Relaxed structures: Mo(110) on SrO-ended SrTiO3(001) (cubic perovskite structure)

The metal film is strained to fit the substrate, and the learned potential PET-MAD placed it. DFT then relaxed the substrate's upper half and the film's two nearest planes, with the rest of the film rigid.

The substrate's slab alone (36 O, 12 Sr and 12 Ti atoms), relaxed in r2SCAN+rVV10:
60
Lattice="7.7941 0 0 0 7.7941 0 0 0 30.2572" pbc="T T F"
O 3.851 1.911 5.501
O 7.748 1.911 5.501
O 1.906 3.857 5.5
O 5.803 3.857 5.5
O 3.851 5.808 5.501
O 7.748 5.808 5.501
O 1.906 7.754 5.5
O 5.803 7.754 5.5
Ti 1.996 1.997 5.595
Ti 5.893 1.997 5.595
Ti 1.996 5.894 5.595
Ti 5.893 5.894 5.595
Sr 0.013 0.015 7.338
Sr 3.911 0.015 7.338
Sr 0.013 3.912 7.338
Sr 3.911 3.912 7.338
O 1.937 1.939 7.431
O 5.834 1.939 7.431
O 1.937 5.836 7.431
O 5.834 5.836 7.431
O 1.948 0 9.405
O 5.846 0 9.405
O 0 1.949 9.405
Ti 1.948 1.949 9.405
O 3.897 1.949 9.405
Ti 5.846 1.949 9.405
O 1.948 3.897 9.405
O 5.846 3.897 9.405
O 0 5.846 9.405
Ti 1.948 5.846 9.405
O 3.897 5.846 9.405
Ti 5.846 5.846 9.405
O 1.948 1.948 11.322
O 5.845 1.948 11.322
Sr 3.896 3.896 11.269
Sr 7.793 3.896 11.269
O 1.948 5.845 11.322
O 5.845 5.845 11.322
Sr 3.896 7.793 11.269
Sr 7.793 7.793 11.269
O 1.948 0 13.283
O 5.845 0 13.283
Ti 1.948 1.948 13.334
O 3.896 1.948 13.283
Ti 5.845 1.948 13.334
O 7.793 1.948 13.283
O 1.948 3.897 13.283
O 5.845 3.897 13.283
Ti 1.948 5.845 13.334
O 3.896 5.845 13.283
Ti 5.845 5.845 13.334
O 7.793 5.845 13.283
Sr 3.896 3.896 15.027
Sr 7.793 3.896 15.027
Sr 3.896 7.793 15.027
Sr 7.793 7.793 15.027
O 1.948 1.948 15.232
O 5.845 1.948 15.232
O 1.948 5.846 15.232
O 5.845 5.846 15.232

The strained film alone (36 Mo atoms), relaxed in r2SCAN+rVV10:
36
Lattice="7.7941 0 0 0 7.7941 0 0 0 30.2572" pbc="T T F"
Mo 3.666 0.375 17.44
Mo 6.264 1.241 17.44
Mo 1.068 2.107 17.44
Mo 3.666 2.973 17.44
Mo 6.264 3.839 17.44
Mo 1.068 4.705 17.44
Mo 3.666 5.571 17.44
Mo 6.264 6.437 17.44
Mo 1.068 7.303 17.44
Mo 7.563 0.374 19.628
Mo 2.367 1.24 19.628
Mo 4.965 2.106 19.628
Mo 7.563 2.972 19.628
Mo 2.367 3.838 19.628
Mo 4.965 4.704 19.628
Mo 7.563 5.57 19.628
Mo 2.367 6.436 19.628
Mo 4.965 7.302 19.628
Mo 3.666 0.371 21.901
Mo 6.264 1.237 21.901
Mo 1.067 2.103 21.901
Mo 3.666 2.969 21.901
Mo 6.264 3.835 21.901
Mo 1.067 4.701 21.901
Mo 3.666 5.567 21.901
Mo 6.264 6.433 21.901
Mo 1.067 7.299 21.901
Mo 7.563 0.371 24.123
Mo 2.366 1.237 24.123
Mo 4.965 2.103 24.123
Mo 7.563 2.969 24.123
Mo 2.366 3.835 24.123
Mo 4.965 4.701 24.123
Mo 7.563 5.567 24.123
Mo 2.366 6.433 24.123
Mo 4.965 7.299 24.123
